Relaxed crystal structures

BaPd5Sn3 (Cmcm), relaxed in r2SCAN:
{"group": "Cmcm", "cell": {"a": 4.184, "b": 13.773, "c": 13.538}, "sites": [["Ba", "4c", 0, 0.1647, 0.25], ["Pd", "4a", 0, 0, 0], ["Pd", "8f", 0, 0.1924, 0.5702], ["Pd", "8f", 0, 0.4552, 0.1443], ["Sn", "4c", 0, 0.8937, 0.25], ["Sn", "8f", 0, 0.3778, 0.5372]]}

BaPd5P3 (Cmcm), relaxed in r2SCAN:
{"group": "Cmcm", "cell": {"a": 3.879, "b": 12.718, "c": 12.762}, "sites": [["Ba", "4c", 0, 0.1497, 0.25], ["Pd", "4a", 0, 0, 0], ["Pd", "8f", 0, 0.209, 0.5725], ["Pd", "8f", 0, 0.437, 0.1456], ["P", "4c", 0, 0.8734, 0.25], ["P", "8f", 0, 0.3863, 0.5365]]}

BaPd5Ge3 (Cmcm), relaxed in r2SCAN:
{"group": "Cmcm", "cell": {"a": 3.982, "b": 13.081, "c": 12.997}, "sites": [["Ba", "4c", 0, 0.1585, 0.25], ["Pd", "4a", 0, 0, 0], ["Pd", "8f", 0, 0.1995, 0.5681], ["Pd", "8f", 0, 0.4473, 0.1443], ["Ge", "4c", 0, 0.8878, 0.25], ["Ge", "8f", 0, 0.3816, 0.5362]]}
